KBaAs (P63/mmc)

The starting structure is a guess, made by putting other elements into another crystal's structure, and relaxing or resizing it with learned potentials.

Structure relaxed by HSE06 in the program VASP. Also run on that structure: G0W0@HSE06 (VASP). Relaxed separately: r2SCAN (VASP) and the machine-learned potential PET-OMat-S.

Computing times, on virtual CPUs of a shared Intel Xeon server
Method | k-points | One run
HSE06 (VASP) | 4×4×3 | 4.9 min on 6 CPUs
r2SCAN (VASP) | 5×5×4 | 3.2 min on 1 CPU
sX-LDA (VASP) | 3×3×2 | 7.4 min on 1 CPU
G0W0@HSE06 (VASP) | 3×3×2 | 12 min on 16 CPUs
evGW@r2SCAN (VASP) | 3×3×2 | 14 min on 16 CPUs
PET-OMat-S | n/a | under 1 s on 1 CPU
One run is the wall time to compute the 6-atom cell from scratch, at fixed geometry with those k-points, plus any analysis of its bands, orbitals and charges, which differs between methods. Semilocal runs correct the energies, forces and stresses of HSE06 (VASP) for a coarse k-mesh, and a single run's time leaves them out.

The G0W0@HSE06 gap is rough, as its basis and k-mesh aren't fully converged.

{"space_group": "P63/mmc (No. 194)", "abc_angstrom": [5.704, 5.704, 7.133], "angles": [90, 90, 120], "sites": [["K", "2a", 0, 0, 0], ["As", "2d", 0.6667, 0.3333, 0.25], ["Ba", "2c", 0.3333, 0.6667, 0.25]]}

At 0 K, PBEsol in the program VASP finds no imaginary vibration at the zone centre.

Property | Method and value
Band gap (eV) | HSE06 gives 1.15, G0W0@HSE06 gives 1.45, r2SCAN gives 0.94
Formation energy (eV/atom) | HSE06 gives −0.901, r2SCAN gives −0.997, PET-OMat-S gives −0.764
Volume per atom (Å³) | HSE06 gives 33.50, r2SCAN gives 33.43, PET-OMat-S gives 34.44
Bulk modulus (GPa) | PET-OMat-S gives 25
Harmonic-mean electron mass (m_e) | r2SCAN gives 0.350
Harmonic-mean hole mass (m_e) | r2SCAN gives 0.24
Shear modulus (GPa) | PET-OMat-S gives 14

In HSE06 the valence edge is mainly As p; the conduction edge is mainly As s and K s. evGW@r2SCAN tends to overestimate gaps. The self-consistent evGW@r2SCAN in the program VASP gives a band gap of 1.53 eV. OptPBE-vdW in the program VASP disagrees on the harmonic-mean electron mass, giving 0.188 m_e. Local-orbital LDA in the program SIESTA disagrees on the band gap, giving 0.29 eV.